Relaxed structures from a DFT study of interstitial H near the interface of amorphous HfO2 on amorphous In3GaZn2O8

They can include metastable forms and reference structures, such as a clean host or a free molecule. Learned potentials proposed many of the starting structures, and made any amorphous part.

A periodic cell (Ga10Hf40In30O160Zn20), relaxed in r2SCAN:
260
Lattice="11 0 0 0 11 0 0 0 26.6804" pbc="T T T"
O 4.358 5.751 0.327
In 1.725 9.252 0.256
O 5.064 0.021 0.516
Ga 0.846 4.085 0.74
O 3.475 8.271 0.725
In 9.633 1.835 0.942
O 10.512 5.395 0.909
Zn 5.057 1.882 1.085
O 0.407 7.79 1.129
O 7.011 5.306 1.422
Zn 6.907 7.391 1.413
O 7.412 9.662 1.478
O 8.854 7.346 1.596
In 9.611 9.393 1.783
O 0.596 2.613 1.918
O 0.697 10.221 1.895
In 1.892 0.954 1.967
O 1.947 5.064 1.968
In 4.863 9.517 1.953
In 3.651 6.52 2.097
Zn 7.211 0.427 2.266
In 8.887 5.26 2.334
O 3.573 2.158 2.438
Zn 5.911 4.128 2.43
Ga 0.73 6.456 2.405
O 9.231 0.41 2.469
O 6.433 2.287 2.486
O 9.151 3.196 2.752
O 5.383 7.618 2.75
O 3.122 10.412 2.938
Zn 3.023 3.812 3.279
O 2.11 7.342 3.303
O 4.596 5.032 3.454
O 5.769 10.721 3.54
O 10.504 5.923 3.661
In 1.521 9.253 3.69
Zn 4.218 0.853 3.863
Zn 7.741 2.458 3.942
O 10.254 9.089 3.886
In 10.998 3.37 3.98
O 7.886 5.625 4.235
O 0.684 1.266 4.28
In 9.929 0.129 4.497
In 5.751 6.595 4.64
In 9.219 7.376 4.637
O 1.846 3.981 4.762
O 7.984 0.698 4.91
O 7.271 8.108 4.867
In 6.614 9.949 5.316
O 3.495 1.309 5.538
O 7.005 3.118 5.645
O 9.77 3.67 5.618
O 3.813 6.942 5.67
O 1.812 9.354 5.759
Ga 8.061 4.655 5.853
In 1.531 1.028 6.236
In 2.573 5.298 6.194
O 6.304 5.547 6.34
O 4.741 9.704 6.369
O 9.88 7.844 6.548
Ga 3.318 8.496 6.519
O 10.6 10.997 6.512
In 7.6 1.444 6.888
Zn 5.451 3.61 6.858
Ga 4.27 0.407 6.975
Zn 0.253 9.134 6.966
O 7.438 10.377 7.21
O 5.569 1.599 7.442
O 3.779 4.27 7.483
O 8.777 5.203 7.517
O 0.978 5.515 7.471
In 10.599 3.924 7.625
O 2.718 0.24 7.925
O 0.83 2.194 7.899
Ga 9.121 6.963 7.934
O 9.055 2.309 8.016
Zn 6.211 6.118 8.137
O 2.769 8.086 8.235
In 10.247 0.572 8.555
O 6.239 4.155 8.739
O 7.513 7.496 8.722
O 0.394 9.742 8.856
Zn 1.438 6.7 8.985
In 6.977 9.56 9.055
Zn 2.112 1.924 9.338
O 10.375 6.991 9.294
Zn 5.466 1.379 9.467
In 2.541 9.745 9.535
In 8.013 3.542 9.563
In 4.235 4.462 9.557
O 5.074 10.457 9.566
O 8.942 10.071 9.736
O 10.032 4.198 9.819
O 5.219 6.439 9.831
O 7.28 1.621 9.924
O 3.953 2.437 9.872
O 2.596 5.651 10.26
Ga 10.427 8.783 10.256
O 10.345 1.232 10.509
O 2.27 0.438 10.714
O 1.285 8.038 10.701
Ga 9.793 5.891 10.802
In 6.97 6.994 11.019
O 1.642 2.973 11.14
O 6.585 9.012 11.133
O 7.986 5.158 11.154
In 3.732 7.171 11.168
In 8.452 0.614 11.257
O 9.097 7.62 11.334
O 3.54 9.165 11.499
Ga 5.149 10.121 11.542
In 10.616 3.022 11.629
Zn 0.709 0.328 11.764
In 3.513 1.912 11.927
O 10.732 9.666 12.042
O 4.038 4.073 12.083
O 5.399 0.888 12.209
In 2.009 4.762 12.158
O 10.84 5.233 12.188
O 8.664 2.514 12.413
O 5.392 6.734 12.556
In 1.297 8.332 12.793
Zn 8.008 4.253 12.95
O 7.956 10.64 12.982
O 10.974 1.452 13.119
In 9.091 8.807 13.112
O 2.606 6.614 13.157
Ga 4.939 5.088 13.289
O 2.659 1.015 13.606
O 5.172 9.837 13.647
O 6.354 4.097 13.83
O 10.688 7.489 13.867
O 1.18 3.924 13.963
Zn 5.859 8.053 13.986
Zn 9.303 1.553 14.13
O 7.703 7.691 14.066
Hf 6.321 0.434 14.185
Zn 3.372 10.369 14.343
Hf 10.968 5.571 14.412
O 9.103 4.76 14.471
O 2.223 8.775 14.669
Hf 1.136 1.881 14.772
O 4.29 5.313 15.024
O 5.203 1.943 15.13
O 8.069 0.661 15.262
Hf 3.146 7.021 15.371
O 0.624 0.04 15.515
O 10.332 2.555 15.538
Zn 8.289 6.695 15.55
O 4.913 7.986 15.686
Hf 5.796 3.918 15.808
O 1.494 5.946 15.839
O 2.472 2.356 16.248
O 5.949 10.758 16.166
O 10.022 5.989 16.319
O 3.218 10.661 16.316
O 7.464 2.874 16.439
O 6.945 5.469 16.418
Hf 9.225 3.944 16.482
Hf 1.406 9.754 16.711
Hf 4.355 1.199 16.862
O 7.665 7.958 17.041
Hf 7.823 0.941 17.241
Hf 5.841 8.955 17.208
O 2.562 7.822 17.313
O 4.616 3.454 17.378
O 10.848 8.317 17.39
O 0.164 4.106 17.591
O 9.491 10.702 17.632
Hf 0.672 6.435 17.673
Hf 2.066 3.328 17.916
O 9.275 2.102 18.218
O 5.978 1.297 18.293
O 8.638 4.681 18.278
Hf 9.065 8.827 18.32
Hf 7.078 6.054 18.374
O 5.338 7.405 18.448
O 4.528 9.919 18.544
O 7.252 10.038 18.525
O 1.33 10.674 18.512
O 3.389 1.876 18.687
O 2.208 5.2 18.731
O 0.924 2.144 19.125
Hf 10.502 0.579 19.213
Hf 5.259 3.006 19.443
Hf 10.085 3.683 19.437
O 6.003 4.827 19.375
Hf 3.624 8.161 19.365
O 10.704 5.878 19.516
O 8.371 7.215 19.498
O 1.503 7.731 19.747
O 10.034 9.511 19.985
Hf 5.946 10.727 20.036
Hf 2.525 0.677 20.1
O 6.85 2.435 20.504
Hf 1.548 5.788 20.644
O 4.548 1.054 20.734
O 9.845 1.944 20.695
O 3.647 6.603 20.666
O 2.747 9.711 20.744
O 8.766 4.497 20.772
O 5.129 9.069 20.93
O 0.655 0.195 21.011
O 0.521 3.991 21.042
O 4.3 3.698 21.139
Hf 9.315 6.358 21.142
Hf 0.721 9.089 21.188
O 7.372 10.689 21.395
O 2.318 1.93 21.726
O 0.116 6.988 21.891
Hf 7.503 3.484 21.989
Hf 0.333 2.145 22.076
O 8.042 7.621 22.095
Hf 4.418 5.499 22.212
O 6.431 5.209 22.384
O 2.28 5.644 22.541
Hf 4.167 2.156 22.649
Hf 3.929 9.142 22.584
Hf 8.222 9.533 22.664
O 1.978 8.57 22.823
O 10.237 9.408 22.795
O 4.207 0.04 23.118
O 8.875 5.389 23.105
O 6.205 2.365 23.26
O 8.915 2.615 23.273
O 4.819 7.372 23.283
O 4.053 4.061 23.625
O 0.622 0.673 23.727
O 0.453 3.251 23.814
Hf 7.273 6.596 23.804
Hf 1.363 6.875 23.821
O 7.285 8.658 24.269
O 8.629 10.924 24.256
Hf 9.744 4.205 24.535
O 3.228 1.844 24.562
Hf 7.541 1.708 24.676
Hf 10.521 10.254 24.687
O 6.145 0.194 24.925
O 10.943 5.912 24.908
O 3.753 9.205 24.861
O 5.769 5.792 24.998
O 2.811 6.309 25.058
O 0.59 8.506 25.24
Hf 4.137 0.124 25.258
Hf 1.19 1.899 25.266
O 8.068 3.509 25.495
O 8.403 6.284 25.511
Hf 3.875 4.321 25.594
Hf 4.498 7.385 25.582
Hf 7.292 9.895 26.074
O 10.854 0.574 26.2
O 10.619 3.128 26.201
O 9.299 9.155 26.223
O 2.188 3.508 26.289
Zn 6.781 4.691 26.296
O 5.305 3.158 26.363
Hf 10.039 7.112 26.352
O 2.393 0.314 26.509
O 7.939 0.963 26.641
O 6.045 8.299 26.559

A periodic cell (Ga20HHf80In60O320Zn40, charge +1), relaxed in HSE06:
521
Lattice="11 11 0 -11 11 0 0 0 26.6804" pbc="T T T"
O 4.351 5.807 0.326
In 1.711 9.253 0.264
O 4.344 16.776 0.327
In 1.726 20.237 0.265
O -5.947 11.016 0.524
O 5.039 11.052 0.545
O -7.513 8.286 0.719
O 3.473 8.305 0.718
Ga 0.834 4.075 0.752
Ga 0.833 15.079 0.755
O -0.49 5.396 0.923
In -1.358 12.824 0.949
O -0.493 16.393 0.91
In -1.352 1.823 0.955
O 0.403 7.795 1.122
Zn -5.942 12.866 1.108
Zn 5.061 12.909 1.122
O 0.424 18.775 1.113
O -3.966 5.306 1.43
Zn -4.099 7.387 1.421
Zn 6.909 7.417 1.416
O -3.962 16.33 1.419
O -3.581 9.681 1.477
O 7.435 9.674 1.464
O -2.147 7.358 1.568
O -2.134 18.366 1.574
In -1.397 9.402 1.786
In -1.385 20.404 1.791
O 0.611 2.585 1.916
O 1.942 5.078 1.95
O 0.692 10.227 1.897
In -9.094 11.934 1.928
In 1.904 11.952 1.93
O 0.601 13.595 1.915
O 0.698 21.207 1.895
In -6.145 9.519 1.964
In 4.837 9.538 1.96
O 1.944 16.067 1.969
In 3.647 6.547 2.097
In 3.664 17.529 2.104
Zn -3.788 11.417 2.324
Zn 7.209 11.419 2.283
In -2.102 16.28 2.344
In -2.101 5.268 2.355
Ga 0.723 6.461 2.399
O 3.557 13.164 2.449
Zn -5.096 15.136 2.365
Ga 0.741 17.462 2.405
O -1.766 11.418 2.47
O 9.234 11.413 2.486
O -7.439 13.141 2.45
O -4.555 13.293 2.491
O 6.451 13.296 2.514
Zn 5.946 15.143 2.464
O 5.37 7.645 2.743
O -1.821 3.206 2.769
O -5.619 7.628 2.764
O -1.822 14.223 2.769
O -7.892 10.405 2.93
O 3.098 10.419 2.931
Zn 3.023 3.828 3.244
O 2.104 7.364 3.271
Zn 3.018 14.829 3.282
O 2.123 18.363 3.273
O 4.604 5.048 3.413
O 5.756 10.721 3.546
O 4.602 16.045 3.453
O -5.25 10.707 3.563
O -0.519 5.992 3.657
In 1.506 9.258 3.682
O -0.501 16.969 3.65
In 1.522 20.253 3.698
O -0.769 9.112 3.881
Zn -6.817 11.838 3.879
Zn 4.195 11.852 3.86
Zn -3.251 13.488 3.939
O -0.745 20.096 3.892
In 0.004 3.314 4.002
Zn 7.771 13.432 3.971
In -0.002 14.379 4.002
O -3.117 5.624 4.24
O -3.094 16.643 4.243
O 0.661 1.25 4.324
O 0.63 12.31 4.325
In -1.079 11.133 4.506
In 9.921 11.114 4.523
In 5.748 6.6 4.621
In -1.788 18.393 4.645
O 1.836 4.004 4.719
In -5.253 6.581 4.67
In -1.788 7.396 4.658
O 7.262 8.119 4.833
O 1.841 15.011 4.767
O -3.744 8.095 4.893
O -3.021 11.699 4.895
O 7.99 11.673 4.947
In -4.401 9.933 5.325
In 6.602 9.943 5.317
O 3.441 12.309 5.521
O -1.213 3.645 5.628
O -7.532 12.276 5.561
O -1.208 14.729 5.642
O 3.798 6.922 5.658
O 1.802 9.334 5.735
O -3.966 14.138 5.651
O 7.046 14.083 5.681
O 3.81 17.92 5.69
Ga -2.923 4.638 5.842
O -9.186 9.311 5.759
Ga -2.927 15.681 5.864
In 2.547 5.284 6.174
In 2.597 16.269 6.228
O -4.701 5.496 6.348
O 4.709 9.705 6.323
In -9.48 12.014 6.268
In 1.498 12.072 6.254
O -4.684 16.58 6.322
O -6.266 9.699 6.379
O -1.109 7.891 6.543
Ga -7.677 8.478 6.535
Ga 3.304 8.482 6.492
O -0.401 11.016 6.526
O 10.605 10.973 6.532
O -1.138 18.821 6.559
Zn -5.533 14.632 6.839
Ga 4.228 11.396 6.927
In -3.398 12.446 6.861
Zn 5.486 14.581 6.875
Zn 0.275 9.165 6.979
Ga -6.728 11.399 6.991
In 7.592 12.414 6.95
Zn 0.249 20.109 6.96
O 7.406 10.348 7.207
O -3.578 10.391 7.195
O 3.788 4.29 7.444
O -2.198 5.261 7.448
O -5.423 12.607 7.419
O 5.538 12.562 7.412
O 0.981 5.481 7.467
O 3.816 15.252 7.505
O 1.009 16.49 7.498
In -0.402 14.939 7.636
O -2.239 16.209 7.554
In -0.439 3.918 7.651
O 0.822 2.183 7.907
Ga -1.84 6.986 7.921
O 2.701 11.26 7.921
O 0.82 13.214 7.923
O -8.271 11.232 7.953
O -1.964 13.298 8.015
Ga -1.901 17.977 7.963
O -1.946 2.28 8.069
Zn -4.8 17.166 8.115
Zn -4.639 6.01 8.172
O 2.748 8.109 8.215
O 2.787 19.085 8.259
In 10.267 11.545 8.565
In -0.758 11.581 8.561
O -3.455 7.503 8.713
O 7.497 7.534 8.742
O -4.775 15.197 8.718
O 6.32 15.05 8.814
O 0.418 20.715 8.848
O 0.398 9.765 8.88
Zn 1.445 6.701 8.954
In -3.991 9.55 9.038
Zn 1.454 17.694 8.995
In 6.999 9.658 9.095
O -0.596 7.002 9.285
Zn -8.891 12.893 9.346
Zn 2.127 12.915 9.349
O -0.631 17.98 9.307
Zn 5.403 12.307 9.431
Zn -5.511 12.429 9.442
In 4.227 4.479 9.499
In -8.495 9.74 9.543
In 2.583 9.756 9.534
In -2.992 14.604 9.514
O 4.982 10.372 9.581
O -5.83 10.503 9.561
In 4.287 15.444 9.551
In -2.991 3.328 9.742
O 9.004 10.005 9.75
O -2.069 10.119 9.732
O 7.273 12.213 9.724
O -0.982 4.211 9.781
O -5.735 6.381 9.826
O 5.201 6.458 9.824
O -0.974 15.198 9.826
O 3.968 13.438 9.904
O -7.054 13.466 9.861
O -3.739 12.747 10.004
O 2.612 5.652 10.243
Ga -0.544 8.789 10.26
O 2.646 16.646 10.264
Ga -0.55 19.772 10.262
O -0.605 1.166 10.517
O -0.655 12.236 10.514
O 1.324 8.05 10.705
O -8.725 11.423 10.742
O 2.293 11.432 10.732
O 1.269 19.022 10.72
Ga -1.214 5.885 10.768
Ga -1.207 16.888 10.812
In -4.015 6.999 11.006
In 6.961 7.02 10.968
O -4.41 8.99 11.126
O -3.02 16.185 11.141
In 3.784 18.159 11.133
O 1.62 2.947 11.174
O -2.993 5.239 11.172
In 3.724 7.176 11.159
O 6.62 9.048 11.161
In -2.562 11.656 11.235
O 1.642 13.966 11.174
O -1.858 7.659 11.3
In 8.498 11.558 11.258
O -1.902 18.606 11.345
O -7.419 9.141 11.419
Ga -5.832 10.127 11.496
Ga 5.145 10.113 11.548
In -0.414 3.004 11.569
O 3.548 9.146 11.567
In -0.386 14.019 11.6
O -2.509 2.682 11.762
Zn 0.707 11.335 11.754
Zn -10.277 11.363 11.858
In -7.473 12.91 11.898
In 3.527 12.897 11.945
O -0.247 9.669 12.048
O 4.006 4.055 12.109
In 2.001 4.764 12.099
O 4.025 15.043 12.13
In 2.025 15.77 12.129
O -0.247 20.661 12.085
O -0.145 5.221 12.159
O -5.622 11.876 12.217
O 5.4 11.868 12.228
O -0.142 16.219 12.192
O -2.301 13.532 12.428
O 5.391 6.725 12.541
O -5.616 6.72 12.553
In 1.291 8.328 12.785
In 1.28 19.298 12.794
Zn -2.966 4.18 12.91
O -3.046 10.662 12.948
Zn -2.995 15.264 12.932
O 8.034 10.686 13.033
In -1.922 8.819 13.063
O -0.008 12.448 13.138
In -1.922 19.783 13.086
O -0.191 1.507 13.159
O 2.582 6.595 13.154
O 2.584 17.594 13.166
Ga 4.939 5.076 13.271
Ga 4.959 16.071 13.288
O -5.839 9.838 13.638
O -8.401 12.01 13.551
O 2.651 12.019 13.639
O 5.204 9.844 13.683
O -0.334 7.493 13.838
O -4.643 15.098 13.82
O 6.385 15.085 13.816
O -0.331 18.484 13.872
O 1.218 3.937 13.95
Zn 5.854 8.031 13.981
Zn -5.142 8.052 13.963
O 1.214 14.928 13.975
O -3.285 7.734 14.08
O 7.707 7.733 14.111
Zn -1.714 12.59 14.108
Hf -4.678 11.416 14.172
Hf 6.352 11.412 14.219
Zn -7.648 10.373 14.312
Zn 3.384 10.353 14.343
O -1.817 4.594 14.415
Hf -0.047 5.584 14.357
Hf -0.035 16.589 14.408
O -1.865 15.72 14.468
O 2.225 19.766 14.637
Hf 1.187 2.036 14.682
O 2.21 8.778 14.655
Zn 9.791 11.731 14.714
Hf 1.172 13.024 14.705
O 4.297 5.303 15.009
O 4.311 16.301 15.021
O -5.794 12.929 15.117
O 5.219 12.929 15.119
Hf 3.127 6.991 15.317
O -2.916 11.636 15.256
Hf 3.139 18.008 15.347
O -10.495 10.96 15.395
O 8.072 11.463 15.394
Zn -2.723 6.713 15.554
O 0.489 10.974 15.603
O -0.647 13.501 15.557
Zn -2.711 17.708 15.572
O -0.56 2.443 15.662
O -6.097 7.979 15.672
O 4.88 7.973 15.682
O 1.476 5.928 15.796
Hf -5.196 14.909 15.795
Hf 5.821 14.902 15.791
O 1.489 16.933 15.832
H -0.388 11.098 15.999
O -0.998 5.95 16.244
O -5.062 10.755 16.161
O 5.864 10.764 16.193
O -8.539 13.355 16.23
O -7.847 10.701 16.276
O 3.136 10.7 16.309
O 2.45 13.357 16.258
O -0.973 16.981 16.308
Hf -1.743 3.865 16.438
O -4.042 5.454 16.394
O 7.484 13.817 16.407
O -3.524 13.859 16.419
O -4.051 16.458 16.413
Hf -1.763 14.931 16.478
Hf -9.615 9.75 16.679
Hf 1.505 9.625 16.831
Hf -6.645 12.197 16.854
Hf 4.348 12.217 16.86
O -3.333 7.942 17.055
O 7.648 7.95 17.066
Hf -5.162 8.936 17.191
Hf 5.818 8.936 17.203
Hf -3.192 11.933 17.234
O 2.512 7.816 17.259
Hf 7.793 11.928 17.325
O 2.506 18.844 17.261
O -0.167 8.273 17.41
O -6.378 14.412 17.353
O 4.65 14.396 17.352
O -0.178 19.32 17.389
O 0.162 4.124 17.586
Hf 0.631 6.365 17.632
O -1.487 10.698 17.592
O 0.147 15.083 17.593
O 9.479 10.703 17.67
Hf 0.674 17.45 17.666
Hf 2.058 3.315 17.908
Hf 2.037 14.317 17.929
O -1.737 2.096 18.244
O -2.337 4.674 18.219
O -1.741 13.078 18.228
Hf -1.94 8.822 18.334
O -5.025 12.287 18.294
O 5.95 12.276 18.332
O -2.358 15.673 18.258
Hf -1.947 19.824 18.342
Hf -3.895 6.032 18.355
O -5.661 7.403 18.434
Hf -3.919 17.043 18.371
O 5.341 7.401 18.46
O -6.469 9.912 18.508
O 4.509 9.892 18.546
O -3.736 10.045 18.503
O 7.23 10.036 18.526
O 1.333 10.621 18.546
O -9.691 10.692 18.47
O 2.188 5.193 18.701
O -7.617 12.875 18.678
O 3.378 12.889 18.7
O 2.196 16.193 18.712
O 0.92 2.153 19.123
O 0.913 13.108 19.118
Hf -0.494 0.582 19.226
Hf -0.514 11.575 19.237
O -5.004 15.804 19.333
O 6 15.815 19.322
Hf -0.921 3.689 19.436
Hf -7.35 8.161 19.391
Hf -0.932 14.679 19.442
O -0.286 5.894 19.511
O -2.619 7.208 19.495
Hf 3.693 8.154 19.483
Hf -5.742 13.993 19.452
Hf 5.255 14.005 19.457
O -0.293 16.88 19.507
O -2.631 18.205 19.503
O 1.523 18.728 19.736
O 1.574 7.753 19.798
O -0.965 9.525 19.979
Hf -5.069 10.716 20.014
Hf 5.909 10.711 20.038
O -0.964 20.507 19.993
Hf -8.482 11.682 20.096
Hf 2.513 11.694 20.124
O -4.155 13.434 20.51
O 6.841 13.45 20.519
Hf 1.559 5.797 20.639
Hf 1.549 16.79 20.636
O -1.144 1.956 20.702
O -2.262 4.51 20.73
O 3.671 6.524 20.667
O -8.265 9.718 20.732
O -6.461 12.039 20.721
O 4.534 12.046 20.745
O -1.159 12.947 20.695
O 3.646 17.581 20.658
O 2.746 9.748 20.803
O -2.254 15.502 20.754
O -5.909 9.048 20.892
O 5.083 9.028 20.933
O 0.51 4.007 21.035
O -10.342 11.197 21
O 0.642 11.207 21.018
O 0.513 14.989 21.021
Hf -1.677 6.351 21.144
Hf -1.68 17.352 21.142
Hf 0.73 9.097 21.205
O -6.665 14.686 21.171
O 4.308 14.7 21.151
Hf 0.724 20.085 21.186
O -3.657 10.64 21.377
O 7.331 10.642 21.388
O -8.677 12.934 21.718
O 2.311 12.941 21.74
O 0.126 6.993 21.881
O 0.127 17.992 21.875
Hf -3.492 3.499 22.002
Hf -3.506 14.491 21.995
Hf 0.341 2.16 22.079
O -2.94 7.612 22.1
Hf 0.323 13.154 22.088
O -2.94 18.616 22.1
Hf 4.409 16.504 22.23
Hf 4.411 5.488 22.267
O -4.574 5.215 22.388
O -4.569 16.218 22.397
O 2.272 5.645 22.543
O 2.274 16.645 22.533
Hf -7.074 9.142 22.588
Hf 3.906 9.17 22.638
Hf -2.778 9.526 22.665
Hf 8.232 9.529 22.663
Hf -6.828 13.146 22.662
Hf 4.17 13.167 22.667
O 1.97 8.577 22.846
O -0.762 9.407 22.794
O 1.985 19.569 22.812
O -0.753 20.41 22.794
O -2.129 5.363 23.077
O -6.778 11.035 23.117
O 4.223 11.064 23.143
O -2.118 16.382 23.085
O -2.091 2.622 23.282
O -6.178 7.378 23.265
O 4.794 7.39 23.287
O -4.79 13.361 23.26
O 6.21 13.371 23.264
O -2.085 13.626 23.266
O 4.053 15.063 23.637
O 0.615 0.687 23.718
O 0.61 11.686 23.725
O -6.952 15.041 23.659
O 0.438 3.257 23.819
Hf -3.723 6.591 23.802
Hf 1.357 6.872 23.828
O 0.438 14.26 23.819
Hf -3.71 17.593 23.805
Hf 1.367 17.878 23.821
O -2.368 10.917 24.239
O 8.635 10.916 24.249
O -3.707 8.652 24.265
O 7.309 8.651 24.264
Hf -1.268 15.223 24.549
Hf -1.271 4.22 24.555
O -7.778 12.816 24.566
O 3.225 12.852 24.578
Hf -0.477 10.256 24.688
Hf -3.441 12.7 24.666
Hf 7.553 12.708 24.676
Hf -0.466 21.258 24.686
O -7.237 9.199 24.841
O -0.054 5.917 24.915
O 3.757 9.231 24.861
O -4.852 11.204 24.941
O -0.049 16.922 24.906
O -5.227 5.811 25.005
O 5.768 5.818 24.996
O 2.82 6.318 25.05
O 6.154 11.2 24.954
O 2.826 17.315 25.04
O 0.592 8.513 25.245
O 0.61 19.516 25.236
Hf 1.185 1.91 25.258
Hf -6.862 11.112 25.263
Hf 4.144 11.147 25.286
Hf 1.178 12.911 25.264
O -2.95 3.512 25.487
O -2.57 6.252 25.479
O -2.958 14.514 25.467
O -2.57 17.251 25.491
Hf 3.855 4.36 25.623
Hf -6.493 7.396 25.592
Hf 4.503 7.412 25.588
Hf 3.853 15.341 25.604
Hf -3.699 9.904 26.081
Hf 7.324 9.899 26.069
O -0.135 0.581 26.19
O -0.395 3.129 26.211
O -1.697 9.161 26.219
O -0.143 11.576 26.191
O -0.401 14.126 26.206
O -1.677 20.157 26.217
O 2.173 3.516 26.284
Zn -4.236 4.684 26.309
O 2.164 14.524 26.283
Zn -4.215 15.707 26.294
Hf -0.968 7.118 26.366
O 5.273 14.193 26.401
Hf -0.954 18.115 26.362
O 6.055 8.324 26.546
O -8.608 11.289 26.51
O 2.382 11.31 26.51
O -5.736 14.232 26.463
O -4.942 8.307 26.558
O -3.032 11.969 26.615
O 7.972 11.967 26.63
